Relaxed structures from a DFT study of these cases:
- a Si vacancy with added 2 H near the interface of SiO2 on 4H-SiC(11-20)
- a Si vacancy near the interface of SiO2 on 4H-SiC(11-20)

They can include metastable forms and reference structures, such as a clean host or a free molecule. Learned potentials proposed many of the starting structures, and made any amorphous part.

A periodic cell (C80H4O57Si105, charge +2), relaxed in r2SCAN:
246
Lattice="10.6618 0 0 0 10.0772 0 0.455 0.5969 26.1351" pbc="T T T"
C 8.102 2.118 0.524
Si 2.802 0.162 0.617
C 2.819 2.083 0.59
C 6.416 9.524 0.61
Si 8.117 0.217 0.707
Si 4.57 5.192 0.714
C 4.55 7.081 0.657
C 10.048 7.225 0.743
Si 6.341 7.628 0.655
Si 1.016 2.636 0.763
Si 6.329 2.728 0.764
C 0.931 4.533 0.781
C 6.335 4.6 0.817
Si 9.921 5.356 0.784
C 1.085 9.517 0.757
Si 1.174 7.673 0.883
Si 9.019 2.733 2.131
Si 0.122 0.175 2.218
Si 5.446 0.154 2.154
Si 3.696 2.672 2.179
C 3.683 4.555 2.242
C 7.267 7.111 2.223
Si 3.717 7.715 2.243
Si 9.043 7.775 2.23
C 3.673 9.619 2.197
C 9.011 9.661 2.231
C 5.46 2.041 2.26
C 0.116 2.058 2.263
C 9.025 4.624 2.277
Si 1.91 5.165 2.283
Si 7.247 5.227 2.304
C 1.98 7.035 2.374
Si 2.799 0.169 3.741
C 2.793 2.061 3.744
C 8.133 2.09 3.727
C 6.355 9.618 3.728
Si 8.125 0.197 3.753
Si 1.011 2.681 3.787
Si 6.35 2.684 3.777
C 1.015 4.562 3.822
C 6.349 4.574 3.82
Si 4.577 5.201 3.777
Si 9.91 5.215 3.809
C 4.609 7.101 3.779
C 9.912 7.116 3.795
Si 1.033 7.721 3.819
Si 6.376 7.734 3.758
C 1.025 9.61 3.767
Si 0.131 0.168 5.3
Si 5.461 0.168 5.276
C 0.127 2.058 5.329
C 5.462 2.06 5.322
Si 3.684 2.683 5.285
Si 9.016 2.693 5.288
C 3.687 4.573 5.326
Si 1.912 5.202 5.332
Si 7.242 5.208 5.335
C 7.251 7.104 5.318
Si 3.697 7.724 5.302
Si 9.019 7.734 5.317
C 3.686 9.612 5.297
C 9.012 9.624 5.308
C 9.019 4.581 5.354
C 1.918 7.098 5.356
Si 2.796 0.166 6.829
Si 8.123 0.172 6.833
C 2.794 2.06 6.841
C 8.125 2.067 6.848
Si 6.347 2.685 6.85
Si 6.354 7.727 6.835
C 6.349 9.615 6.839
Si 1.018 2.683 6.852
C 1.023 4.571 6.879
C 6.356 4.574 6.881
Si 4.582 5.203 6.851
Si 9.912 5.208 6.879
C 4.582 7.098 6.852
C 9.911 7.104 6.882
Si 1.027 7.726 6.865
C 1.018 9.613 6.856
C 5.457 2.06 8.403
C 10.782 2.058 8.409
Si 3.68 2.68 8.37
Si 9.012 2.689 8.38
C 3.699 4.569 8.405
Si 1.923 5.201 8.39
Si 7.242 5.204 8.404
C 1.916 7.096 8.414
C 7.243 7.098 8.393
Si 3.692 7.722 8.371
Si 9.01 7.728 8.394
C 3.681 9.608 8.386
C 9.009 9.615 8.394
Si 5.455 10.243 8.368
Si 10.787 10.244 8.378
C 9.019 4.578 8.451
C 2.78 2.05 9.911
C 8.114 2.075 9.934
Si 1.013 2.674 9.931
Si 6.329 2.683 9.939
C 1.032 4.562 9.93
Si 4.571 5.198 9.943
C 4.579 7.092 9.92
Si 1.028 7.731 9.924
Si 6.357 7.724 9.904
C 1.007 9.612 9.936
C 6.339 9.613 9.929
Si 2.787 10.237 9.91
Si 8.111 10.245 9.906
C 6.376 4.571 9.97
Si 9.946 5.195 9.968
C 9.924 7.091 9.98
Si 3.643 2.675 11.437
Si 3.697 7.711 11.44
Si 9.009 7.77 11.445
C 5.42 2.059 11.488
C 10.765 2.054 11.511
Si 9.005 2.641 11.463
C 3.64 4.558 11.489
Si 1.855 5.191 11.466
Si 7.279 5.187 11.5
C 1.885 7.089 11.481
C 7.284 7.085 11.46
C 3.66 9.598 11.471
C 9 9.626 11.467
Si 5.427 10.246 11.453
Si 10.78 10.245 11.458
C 9.162 4.599 11.639
C 2.709 2.048 12.935
C 9.938 4.757 12.934
C 4.637 7.027 12.906
Si 6.363 7.734 12.945
C 8.059 2.039 12.97
Si 6.298 2.672 13.034
C 0.822 4.637 13.003
C 6.357 4.55 12.999
Si 4.574 5.151 13.002
Si 1.158 7.797 13.024
C 0.98 9.628 13.02
C 6.291 9.622 12.992
Si 2.767 10.235 13.005
Si 8.058 10.229 12.98
Si 0.976 2.676 13.062
C 9.188 4.628 14.22
Si 8.97 2.688 14.387
Si 7.313 5.279 14.404
Si 3.868 7.671 14.413
Si 9.023 7.734 14.402
C 8.992 9.566 14.439
Si 3.552 2.591 14.468
C 7.295 7.138 14.451
C 2.054 7.196 14.536
C 3.71 9.509 14.503
Si 10.698 10.216 14.54
C 5.342 2.029 14.572
C 10.696 2.024 14.607
C 3.704 4.496 14.577
Si 1.967 5.31 14.593
Si 5.444 10.209 14.597
H 8.49 9.843 15.377
O 9.825 6.92 15.597
H 2.842 2.079 15.654
O 4.804 7.231 15.713
O 6.505 4.952 15.779
Si 10.082 5.306 15.765
O 3.064 9.437 15.833
O 6.228 9.439 15.821
O 8.366 2.45 15.886
O 5.434 2.686 15.882
O 1.009 5.012 15.856
O 0.559 9.461 15.878
O 10.916 2.447 16.007
Si 5.019 4.294 15.993
Si 6.338 7.797 15.982
Si 1.772 8.39 16.005
Si 9.58 2.885 16.919
O 9.481 4.524 17.043
O 1.631 7.547 17.348
O 4.435 4.663 17.425
O 7.01 7.439 17.401
O 9.53 2.205 18.328
Si 7.191 8.082 18.917
O 8.62 8.855 18.947
Si 4.579 4.295 19.002
Si 1.73 7.769 18.962
O 5.862 8.987 19.087
O 3.298 8.075 19.169
O 3.929 2.863 19.26
O 0.626 8.894 19.32
O 6.147 4.263 19.363
O 3.81 10.467 19.571
O 1.425 6.449 19.846
Si 4.424 9.023 19.828
Si 9.295 2.141 19.936
O 3.807 5.382 19.883
Si 9.841 9.206 19.983
O 7.23 7.043 20.137
Si 3.309 1.741 20.224
O 1.707 1.927 20.241
O 7.753 2.412 20.268
O 9.727 0.675 20.377
O 10.2 3.219 20.715
Si 6.865 3.68 20.702
Si 2.509 5.688 20.8
Si 1.019 2.948 21.296
O 1.828 4.347 21.359
O 7.746 4.849 21.356
O 9.728 8.431 21.381
O 4.598 8.64 21.383
Si 7.197 6.341 21.603
O 3.717 1.771 21.783
O 5.758 3.279 21.779
O 3.035 6.602 22.03
O 5.678 6.372 22.166
Si 4.424 7.374 22.382
Si 4.981 2.198 22.676
O 8.141 6.999 22.732
O 1.016 2.295 22.785
Si 9.001 8.362 22.818
O 5.902 0.924 22.973
O 7.994 9.58 23.129
Si 7.189 0.663 23.916
O 8.074 2.027 23.929
O 4.418 7.911 23.901
O 10.04 3.772 24.043
O 10.147 8.285 23.963
O 4.511 2.867 24.055
Si 0.855 3.13 24.161
O 2.217 4.024 24.344
O 7.588 4.563 24.436
Si 8.643 3.305 24.74
Si 3.63 3.666 25.124
Si 3.964 8.356 25.373
Si 10.307 8.982 25.403
O 6.474 10.469 25.378
O 4.318 5.091 25.532
Si 7.768 5.795 25.504
O 7.452 7.419 25.466
O 0.975 9.953 25.532
O 3.873 9.994 25.484
O 9.154 10.115 25.528
O 0.756 2.45 25.636
H 6.01 2.88 25.741
O 9.376 5.645 25.688
O 2.478 7.741 25.706
H 1.91 5.528 26.044

A periodic cell (C80H4O57Si105, charge +4), relaxed in r2SCAN:
246
Lattice="10.6618 0 0 0 10.0772 0 0.455 0.5969 26.1351" pbc="T T T"
C 8.082 2.127 0.51
Si 2.8 0.188 0.591
C 2.803 2.096 0.569
C 4.528 7.085 0.643
Si 6.319 7.617 0.636
C 6.402 9.524 0.578
Si 8.112 0.235 0.696
Si 0.995 2.637 0.727
Si 6.305 2.731 0.735
Si 4.546 5.195 0.689
C 10.027 7.224 0.73
C 1.061 9.532 0.724
C 0.91 4.535 0.766
C 6.312 4.602 0.793
Si 9.893 5.349 0.763
Si 1.147 7.643 0.879
Si 5.434 0.161 2.147
Si 8.992 2.727 2.111
Si 0.1 0.17 2.242
C 5.443 2.044 2.244
C 0.105 2.052 2.243
Si 3.671 2.676 2.16
C 3.668 4.561 2.228
C 7.254 7.107 2.207
Si 3.709 7.714 2.228
Si 9.025 7.767 2.225
C 3.655 9.617 2.176
C 8.997 9.658 2.22
C 9.012 4.619 2.261
Si 1.884 5.159 2.271
Si 7.22 5.219 2.283
C 1.97 7.04 2.368
Si 2.798 0.169 3.744
C 2.784 2.058 3.733
C 8.123 2.086 3.714
C 6.342 9.611 3.704
Si 8.114 0.196 3.758
Si 0.998 2.677 3.776
Si 6.331 2.683 3.765
C 1.005 4.558 3.813
C 6.338 4.569 3.804
Si 4.557 5.198 3.77
Si 9.889 5.208 3.801
C 4.595 7.095 3.765
C 9.901 7.109 3.773
Si 1.024 7.711 3.827
Si 6.364 7.725 3.752
C 1.018 9.603 3.754
Si 0.126 0.163 5.315
Si 5.457 0.162 5.284
C 0.122 2.049 5.319
C 5.458 2.051 5.31
Si 3.675 2.679 5.282
Si 9.005 2.691 5.283
C 3.682 4.565 5.317
C 9.011 4.573 5.341
Si 1.902 5.194 5.338
Si 7.228 5.203 5.328
C 7.241 7.097 5.302
Si 3.692 7.714 5.304
Si 9.013 7.724 5.311
C 3.683 9.603 5.287
C 9.005 9.616 5.292
C 1.913 7.087 5.35
Si 8.123 0.168 6.844
C 2.795 2.047 6.833
C 8.126 2.059 6.84
Si 6.345 2.681 6.847
C 4.576 7.088 6.843
C 9.904 7.096 6.848
Si 6.351 7.717 6.838
C 1.018 9.599 6.848
C 6.348 9.606 6.824
Si 2.797 10.232 6.839
Si 1.016 2.675 6.854
C 1.018 4.561 6.881
C 6.351 4.566 6.869
Si 4.571 5.195 6.855
Si 9.904 5.202 6.876
Si 1.022 7.711 6.873
C 10.788 2.04 8.399
C 5.463 2.05 8.394
Si 3.681 2.668 8.374
Si 9.018 2.683 8.385
C 3.688 4.554 8.403
C 9.021 4.57 8.436
Si 1.912 5.19 8.415
Si 7.243 5.202 8.396
C 1.912 7.081 8.412
C 7.24 7.093 8.379
Si 3.687 7.708 8.378
Si 9.014 7.723 8.374
C 3.684 9.595 8.378
C 9.01 9.61 8.382
Si 5.458 10.235 8.376
Si 10.79 10.226 8.393
C 2.789 2.035 9.91
C 8.136 2.077 9.941
Si 1.011 2.657 9.931
Si 6.349 2.67 9.936
C 6.368 4.559 9.943
Si 4.574 5.188 9.935
C 4.574 7.077 9.91
C 9.919 7.1 9.902
Si 1.028 7.694 9.945
Si 6.347 7.722 9.904
C 1.017 9.59 9.941
C 6.345 9.61 9.917
Si 2.792 10.218 9.921
Si 8.127 10.239 9.925
C 1.013 4.54 9.963
Si 9.922 5.228 9.961
Si 3.686 2.645 11.435
C 7.255 7.101 11.432
Si 3.69 7.673 11.445
Si 9.028 7.702 11.415
C 5.45 2.041 11.481
C 10.773 2.064 11.507
Si 9.01 2.705 11.487
C 3.703 4.524 11.49
Si 1.912 5.083 11.518
Si 7.212 5.227 11.469
C 1.903 7.007 11.506
C 3.667 9.569 11.465
C 9.011 9.588 11.462
Si 5.439 10.228 11.457
Si 10.782 10.219 11.478
C 9.089 4.679 11.623
C 2.753 2.014 12.928
C 9.483 5.37 12.905
C 4.652 7.028 12.915
C 8.076 2.031 12.966
Si 1.063 2.749 12.987
Si 6.325 2.671 13.032
C 6.372 4.562 13.014
Si 4.602 5.157 13.014
C 9.85 6.866 12.954
Si 1.045 7.624 13.034
Si 6.385 7.745 12.954
C 0.98 9.533 13.015
C 6.31 9.623 12.992
Si 2.756 10.191 12.997
Si 8.087 10.214 12.982
C 9.121 4.71 14.194
Si 8.999 2.784 14.329
Si 3.904 7.717 14.412
C 9.016 9.539 14.442
C 10.738 2.094 14.545
Si 3.564 2.566 14.477
Si 7.266 5.327 14.457
C 7.256 7.166 14.51
Si 9.017 7.682 14.502
C 3.729 9.541 14.499
Si 10.716 10.227 14.496
C 5.364 2.031 14.582
C 3.799 4.483 14.642
C 2.113 7.224 14.592
Si 5.47 10.217 14.59
Si 2.301 5.471 14.963
H 8.514 9.855 15.368
O 0.963 4.908 15.574
H 2.859 2.082 15.676
Si 10.046 5.345 15.734
O 4.776 7.257 15.744
O 8.428 2.485 15.836
O 9.802 6.949 15.778
O 3.103 9.496 15.835
O 6.217 9.467 15.842
O 5.519 2.638 15.899
O 6.545 4.938 15.856
O 0.593 9.526 15.866
O 0.313 2.395 15.958
Si 6.311 7.825 16.013
Si 1.805 8.469 16.026
Si 5.099 4.228 16.056
Si 9.647 2.85 16.878
O 9.606 4.487 17.02
O 1.663 7.579 17.344
O 4.413 4.621 17.434
O 6.975 7.453 17.429
O 9.576 2.162 18.285
Si 7.186 8.102 18.933
O 8.626 8.854 18.947
Si 4.572 4.277 19.022
Si 1.742 7.78 18.97
O 5.869 9.026 19.116
O 3.32 8.034 19.187
O 3.978 2.82 19.265
O 0.643 8.911 19.321
O 6.14 4.302 19.366
O 3.744 10.432 19.588
O 1.408 6.456 19.837
Si 4.423 9.017 19.838
Si 9.298 2.133 19.887
O 3.766 5.342 19.89
Si 9.849 9.213 19.971
Si 3.293 1.731 20.219
O 1.7 1.966 20.213
O 7.752 2.422 20.195
O 7.22 7.064 20.158
O 9.72 0.678 20.378
O 10.177 3.226 20.68
Si 6.877 3.68 20.675
Si 2.477 5.69 20.803
Si 0.991 2.965 21.269
O 1.777 4.37 21.389
O 7.748 4.843 21.357
O 9.736 8.428 21.37
O 4.608 8.637 21.396
Si 7.192 6.332 21.602
O 3.692 1.775 21.783
O 5.782 3.249 21.759
O 3.026 6.602 22.028
O 5.675 6.354 22.181
Si 4.42 7.36 22.369
Si 4.97 2.197 22.648
O 8.139 6.987 22.742
O 0.982 2.292 22.759
Si 8.999 8.349 22.791
O 5.871 0.908 22.972
O 7.997 9.569 23.13
Si 7.174 0.654 23.875
O 8.057 2.015 23.926
O 4.408 7.898 23.898
O 4.512 2.874 24.037
O 10.021 3.784 24.035
O 10.145 8.282 23.953
Si 0.835 3.131 24.123
O 2.194 4.027 24.331
O 7.56 4.557 24.42
Si 8.623 3.308 24.704
Si 3.616 3.676 25.083
Si 3.948 8.359 25.349
Si 10.273 8.957 25.39
O 6.478 10.437 25.362
O 4.291 5.101 25.514
Si 7.745 5.8 25.468
O 7.434 7.427 25.451
O 3.849 9.999 25.468
O 9.167 10.128 25.53
O 0.739 2.445 25.607
O 0.958 9.967 25.561
H 5.988 2.859 25.721
O 9.352 5.657 25.668
O 2.451 7.763 25.695
H 1.889 5.527 26.026

A periodic cell (C80H4O57Si105, charge +2), relaxed in r2SCAN:
246
Lattice="10.6618 0 0 0 10.0772 0 0.455 0.5969 26.1351" pbc="T T T"
C 8.106 2.116 0.512
Si 2.805 0.162 0.604
C 2.827 2.082 0.577
C 4.554 7.082 0.645
Si 6.345 7.628 0.644
C 6.42 9.523 0.599
Si 8.121 0.216 0.694
Si 4.574 5.192 0.702
C 10.052 7.224 0.729
C 1.087 9.517 0.741
Si 1.024 2.639 0.758
Si 6.333 2.728 0.755
C 0.936 4.534 0.768
C 6.339 4.599 0.806
Si 9.924 5.356 0.77
Si 1.176 7.673 0.87
Si 5.45 0.155 2.143
Si 9.024 2.733 2.12
Si 0.128 0.176 2.205
Si 3.702 2.673 2.17
C 3.689 4.557 2.231
C 7.272 7.112 2.21
Si 3.722 7.717 2.231
Si 9.048 7.776 2.214
C 3.677 9.621 2.184
C 9.016 9.663 2.217
C 5.466 2.043 2.251
C 0.123 2.06 2.255
C 9.03 4.624 2.262
Si 1.916 5.168 2.27
Si 7.253 5.229 2.292
C 1.986 7.038 2.359
Si 2.805 0.172 3.729
Si 8.13 0.2 3.74
C 2.8 2.064 3.734
C 8.139 2.093 3.717
Si 6.382 7.737 3.745
C 6.361 9.621 3.716
Si 1.018 2.684 3.777
Si 6.357 2.687 3.769
C 1.022 4.566 3.808
C 6.355 4.577 3.81
Si 4.584 5.204 3.765
Si 9.916 5.218 3.792
C 4.615 7.104 3.765
C 9.919 7.119 3.773
Si 1.039 7.724 3.802
C 1.031 9.613 3.753
Si 0.138 0.172 5.287
Si 5.469 0.172 5.266
C 0.135 2.062 5.319
C 5.471 2.065 5.314
Si 3.692 2.687 5.276
Si 9.024 2.696 5.279
C 3.696 4.577 5.314
C 9.025 4.584 5.336
Si 1.922 5.208 5.315
Si 7.249 5.214 5.324
C 1.928 7.102 5.336
C 7.258 7.109 5.303
Si 3.705 7.729 5.288
Si 9.027 7.74 5.293
C 3.694 9.617 5.284
C 9.018 9.63 5.292
Si 2.806 0.171 6.817
Si 8.131 0.18 6.821
C 2.805 2.066 6.832
C 8.133 2.073 6.842
Si 1.027 2.687 6.841
Si 6.357 2.692 6.844
Si 4.592 5.21 6.839
C 4.591 7.104 6.835
C 9.92 7.111 6.843
Si 1.036 7.732 6.844
Si 6.363 7.734 6.823
C 1.027 9.619 6.841
C 6.357 9.621 6.827
C 1.033 4.576 6.862
C 6.366 4.581 6.875
Si 9.924 5.217 6.851
C 5.473 2.07 8.402
C 10.791 2.065 8.397
Si 3.693 2.686 8.362
Si 9.019 2.688 8.38
C 3.715 4.575 8.398
C 9.025 4.577 8.422
Si 1.94 5.209 8.368
Si 7.252 5.216 8.397
C 1.929 7.103 8.388
C 7.255 7.108 8.377
Si 3.704 7.728 8.356
Si 9.024 7.74 8.353
C 3.693 9.615 8.373
C 9.016 9.629 8.376
Si 5.468 10.251 8.361
Si 10.795 10.251 8.364
C 2.789 2.055 9.899
Si 1.02 2.676 9.921
Si 6.349 2.689 9.944
C 1.043 4.569 9.916
Si 4.603 5.209 9.93
Si 9.965 5.235 9.891
C 4.599 7.1 9.899
C 9.933 7.106 9.89
Si 1.044 7.741 9.901
Si 6.367 7.734 9.893
C 1.017 9.621 9.919
C 6.351 9.624 9.919
Si 2.797 10.24 9.899
Si 8.13 10.25 9.909
C 8.137 2.093 9.958
C 6.403 4.579 9.982
Si 3.645 2.667 11.431
Si 1.93 5.232 11.403
C 1.943 7.103 11.438
C 7.272 7.109 11.441
Si 3.715 7.715 11.417
Si 9.039 7.698 11.405
Si 5.435 10.244 11.447
C 5.426 2.059 11.487
C 10.768 2.052 11.499
Si 9.043 2.709 11.487
C 3.683 4.552 11.48
Si 7.304 5.235 11.511
C 3.671 9.604 11.46
C 9.014 9.588 11.45
Si 10.783 10.232 11.45
C 9.188 4.666 11.655
C 10.172 5.348 12.6
C 2.674 2.046 12.914
C 0.844 4.701 12.948
C 10.006 6.843 12.89
C 4.636 7.023 12.908
Si 6.366 7.719 12.945
C 8.058 2.031 12.987
Si 0.948 2.738 13.025
Si 6.289 2.661 13.037
C 6.397 4.542 13.045
Si 4.576 5.152 13.018
Si 1.099 7.698 12.998
C 0.978 9.578 12.997
C 6.293 9.613 12.994
Si 2.744 10.221 12.986
Si 8.073 10.171 12.963
Si 3.518 2.574 14.439
Si 9.025 7.566 14.417
Si 3.848 7.668 14.414
C 9.009 9.435 14.391
Si 8.899 2.597 14.465
Si 1.91 5.34 14.54
C 7.261 7.103 14.489
C 3.694 9.509 14.488
Si 10.685 10.166 14.49
C 5.313 2.028 14.565
C 10.668 2.043 14.604
C 3.644 4.483 14.569
Si 7.203 5.256 14.563
C 2.053 7.19 14.551
Si 5.429 10.204 14.588
H 8.5 9.685 15.333
H 2.826 2.061 15.636
O 0.814 4.901 15.667
O 4.77 7.253 15.731
O 9.677 6.823 15.765
O 6.218 9.443 15.817
O 3.043 9.454 15.819
O 5.407 2.692 15.872
O 6.339 4.998 15.903
Si 9.911 5.228 15.87
O 0.539 9.457 15.859
O 0.282 2.322 16.022
O 8.376 2.296 15.975
Si 4.879 4.266 16.026
Si 6.305 7.801 15.999
Si 1.762 8.394 15.993
Si 9.633 2.714 16.975
O 9.486 4.351 17.146
O 1.591 7.559 17.346
O 4.25 4.598 17.446
O 6.974 7.452 17.422
O 9.637 2.026 18.377
Si 7.154 8.098 18.934
Si 4.499 4.267 19.019
Si 1.695 7.773 18.962
O 8.59 8.86 18.968
O 5.826 9.009 19.094
O 3.274 8.039 19.164
O 3.917 2.816 19.303
O 6.08 4.283 19.323
O 0.598 8.906 19.336
O 3.72 10.427 19.597
O 1.375 6.456 19.847
Si 4.384 9.002 19.832
O 3.735 5.345 19.913
Si 9.274 2.08 19.969
Si 9.81 9.179 20.018
O 7.723 2.427 20.152
O 7.181 7.06 20.154
Si 3.264 1.711 20.26
O 1.668 1.933 20.261
O 9.651 0.627 20.498
Si 6.828 3.676 20.637
O 10.144 3.182 20.747
Si 2.441 5.689 20.819
Si 0.972 2.942 21.32
O 7.706 4.838 21.311
O 1.739 4.361 21.384
O 9.708 8.347 21.383
O 4.576 8.611 21.381
Si 7.154 6.323 21.602
O 5.742 3.234 21.719
O 3.688 1.739 21.813
O 2.986 6.602 22.041
O 5.631 6.33 22.16
Si 4.391 7.35 22.383
Si 4.977 2.184 22.664
O 8.092 6.972 22.744
O 1.001 2.272 22.799
Si 8.976 8.323 22.823
O 5.905 0.915 22.962
O 7.989 9.562 23.118
Si 7.194 0.653 23.906
O 8.079 2.019 23.913
O 4.415 7.899 23.895
O 4.534 2.885 24.035
O 10.042 3.771 24.04
O 10.13 8.26 23.96
Si 0.855 3.123 24.166
O 2.223 4.011 24.332
O 7.589 4.557 24.425
Si 8.643 3.298 24.73
Si 3.639 3.664 25.112
Si 3.965 8.354 25.366
Si 10.306 8.976 25.391
O 6.476 10.468 25.366
O 4.319 5.093 25.521
Si 7.77 5.793 25.491
O 7.454 7.418 25.454
O 0.974 9.951 25.514
O 3.877 9.993 25.47
O 9.154 10.112 25.513
O 0.755 2.448 25.639
H 6.013 2.877 25.734
O 9.379 5.646 25.674
O 2.479 7.74 25.693
H 1.917 5.527 26.03

A periodic cell (C80H4O57Si105, charge -1, net moment 3 μB), relaxed in r2SCAN:
246
Lattice="10.6618 0 0 0 10.0772 0 0.455 0.5969 26.1351" pbc="T T T"
C 8.107 2.112 0.52
Si 2.808 0.153 0.621
C 2.825 2.076 0.584
C 6.422 9.517 0.612
Si 8.124 0.208 0.713
Si 4.575 5.185 0.72
C 4.555 7.075 0.653
C 10.054 7.219 0.735
Si 6.348 7.621 0.661
Si 1.02 2.629 0.766
Si 6.333 2.721 0.769
C 0.936 4.526 0.778
C 6.341 4.593 0.816
Si 9.924 5.349 0.79
C 1.09 9.51 0.754
Si 1.18 7.665 0.886
Si 9.024 2.725 2.141
Si 5.452 0.145 2.163
Si 0.13 0.166 2.226
Si 3.7 2.664 2.187
C 3.689 4.548 2.238
C 7.274 7.104 2.217
Si 9.051 7.766 2.235
C 3.679 9.612 2.192
C 9.017 9.654 2.226
C 5.465 2.034 2.255
C 0.122 2.05 2.257
C 9.031 4.617 2.272
Si 1.914 5.157 2.291
Si 7.252 5.22 2.312
Si 3.723 7.708 2.25
C 1.986 7.028 2.367
C 2.798 2.054 3.737
C 8.137 2.083 3.719
C 6.361 9.61 3.722
Si 2.805 0.161 3.751
Si 8.132 0.189 3.762
Si 1.016 2.674 3.796
Si 6.355 2.676 3.786
C 1.021 4.556 3.818
C 6.354 4.567 3.814
Si 4.582 5.194 3.788
Si 9.914 5.208 3.817
C 4.616 7.094 3.772
C 9.919 7.109 3.781
Si 1.04 7.713 3.827
Si 6.384 7.726 3.768
C 1.031 9.603 3.761
Si 0.137 0.159 5.314
Si 5.469 0.159 5.29
C 0.133 2.051 5.322
C 5.468 2.053 5.314
Si 3.689 2.676 5.298
Si 9.021 2.686 5.299
C 3.693 4.566 5.319
C 9.025 4.574 5.343
Si 1.917 5.196 5.346
Si 7.248 5.201 5.346
C 1.925 7.091 5.346
C 7.258 7.098 5.308
Si 3.704 7.716 5.314
Si 9.03 7.726 5.325
C 3.692 9.605 5.29
C 9.017 9.617 5.298
Si 2.802 0.157 6.844
Si 8.133 0.162 6.849
C 2.799 2.053 6.832
C 8.131 2.058 6.835
C 4.589 7.092 6.842
C 1.024 9.606 6.849
C 6.355 9.607 6.83
Si 1.021 2.677 6.868
Si 6.354 2.678 6.862
C 1.029 4.566 6.874
C 6.361 4.567 6.872
Si 4.587 5.198 6.865
Si 9.916 5.204 6.891
C 9.918 7.099 6.857
Si 1.032 7.717 6.879
Si 6.365 7.718 6.852
C 5.463 2.053 8.393
C 10.789 2.053 8.4
Si 3.686 2.675 8.383
Si 9.016 2.683 8.392
C 3.703 4.564 8.397
C 9.026 4.568 8.431
Si 1.924 5.201 8.412
Si 7.253 5.2 8.415
C 1.922 7.095 8.402
C 7.254 7.092 8.378
Si 3.698 7.713 8.387
Si 9.028 7.712 8.414
C 3.687 9.602 8.377
C 9.016 9.605 8.381
Si 5.464 10.233 8.385
Si 10.791 10.235 8.399
C 2.787 2.044 9.9
C 8.119 2.06 9.913
Si 6.348 2.679 9.945
C 1.035 4.559 9.93
C 4.596 7.089 9.905
C 9.921 7.085 9.931
Si 6.383 7.711 9.928
C 1.012 9.604 9.931
C 6.347 9.604 9.917
Si 2.787 10.227 9.924
Si 8.124 10.235 9.926
Si 1.014 2.675 9.951
C 6.384 4.566 9.957
Si 4.586 5.199 9.951
Si 9.938 5.207 9.98
Si 1.021 7.712 9.954
Si 3.658 2.669 11.44
C 7.305 7.092 11.438
Si 3.688 7.695 11.441
C 9.002 9.64 11.45
C 5.436 2.055 11.476
C 10.777 2.054 11.495
Si 9.015 2.668 11.458
C 3.659 4.551 11.475
Si 1.869 5.206 11.485
Si 7.313 5.207 11.494
C 1.92 7.085 11.467
C 3.671 9.589 11.458
Si 5.436 10.237 11.457
Si 10.776 10.235 11.479
C 9.145 4.57 11.598
Si 9.13 7.743 11.571
C 2.726 2.027 12.914
C 9.948 4.792 12.931
C 4.655 7.026 12.893
Si 6.396 7.723 12.937
C 8.073 2.038 12.963
Si 6.329 2.68 13.028
C 0.873 4.612 13.006
C 6.376 4.557 12.993
Si 4.594 5.155 12.992
Si 0.938 7.738 13.001
C 0.989 9.631 13.016
C 6.303 9.618 12.981
Si 2.753 10.211 12.999
Si 8.08 10.226 12.974
Si 0.994 2.701 13.054
C 9.162 4.604 14.255
Si 9.107 7.702 14.317
Si 3.561 2.587 14.433
Si 8.983 2.717 14.381
Si 7.345 5.301 14.406
Si 3.862 7.658 14.397
C 8.985 9.568 14.44
C 2.079 7.195 14.519
C 7.304 7.15 14.46
C 3.724 9.503 14.488
Si 10.69 10.206 14.514
C 5.351 2.027 14.558
C 10.71 2.018 14.585
C 3.709 4.492 14.559
Si 1.947 5.334 14.555
Si 5.452 10.204 14.576
H 8.486 9.864 15.369
H 2.859 2.079 15.628
O 9.735 6.919 15.711
O 4.806 7.234 15.716
O 0.982 5.025 15.824
O 6.511 4.95 15.78
Si 10.044 5.324 15.766
O 3.062 9.444 15.817
O 6.221 9.446 15.825
O 8.397 2.393 15.898
O 5.443 2.687 15.877
Si 5.024 4.298 15.941
Si 6.349 7.795 15.931
Si 1.771 8.379 15.934
O 0.562 9.46 15.869
O 0.293 2.427 16.001
Si 9.617 2.863 16.884
O 9.516 4.488 17.072
O 1.652 7.584 17.337
O 4.443 4.653 17.402
O 6.977 7.461 17.406
O 9.578 2.178 18.316
Si 1.742 7.785 18.923
Si 7.193 8.098 18.884
Si 4.593 4.3 18.958
O 8.626 8.87 18.96
O 5.885 9.026 19.133
O 3.313 8.06 19.202
O 3.975 2.859 19.268
O 0.651 8.911 19.346
O 6.152 4.289 19.367
O 3.789 10.461 19.586
O 1.429 6.466 19.826
Si 4.432 9.027 19.83
Si 9.315 2.144 19.898
O 3.808 5.364 19.868
Si 9.855 9.221 19.974
O 7.236 7.062 20.124
Si 3.323 1.754 20.216
O 1.724 1.957 20.237
O 7.772 2.428 20.248
O 9.732 0.686 20.398
O 10.2 3.225 20.71
Si 6.882 3.691 20.681
Si 2.512 5.703 20.767
Si 1.021 2.972 21.282
O 7.755 4.862 21.35
O 1.818 4.376 21.358
O 9.741 8.444 21.381
O 4.602 8.66 21.398
Si 7.202 6.356 21.576
O 3.731 1.784 21.779
O 5.794 3.277 21.779
O 3.045 6.605 22.01
O 5.685 6.381 22.155
Si 4.428 7.379 22.371
Si 4.997 2.209 22.667
O 8.142 7.009 22.718
O 1.026 2.312 22.773
Si 9.006 8.367 22.807
O 5.909 0.929 22.978
O 7.998 9.583 23.128
Si 7.197 0.665 23.92
O 8.084 2.027 23.928
O 4.417 7.898 23.899
O 4.52 2.877 24.046
O 10.046 3.771 24.044
O 10.146 8.286 23.96
Si 0.866 3.135 24.155
O 2.228 4.028 24.338
O 7.599 4.56 24.435
Si 8.651 3.302 24.749
Si 3.638 3.662 25.127
Si 3.97 8.347 25.375
Si 10.309 8.976 25.406
O 6.481 10.467 25.376
O 4.326 5.088 25.529
Si 7.772 5.79 25.509
O 7.455 7.413 25.462
O 0.975 9.951 25.525
O 3.877 9.986 25.478
O 9.156 10.111 25.524
O 0.769 2.448 25.625
H 6.021 2.883 25.737
O 9.382 5.643 25.685
O 2.48 7.739 25.698
H 1.916 5.523 26.043
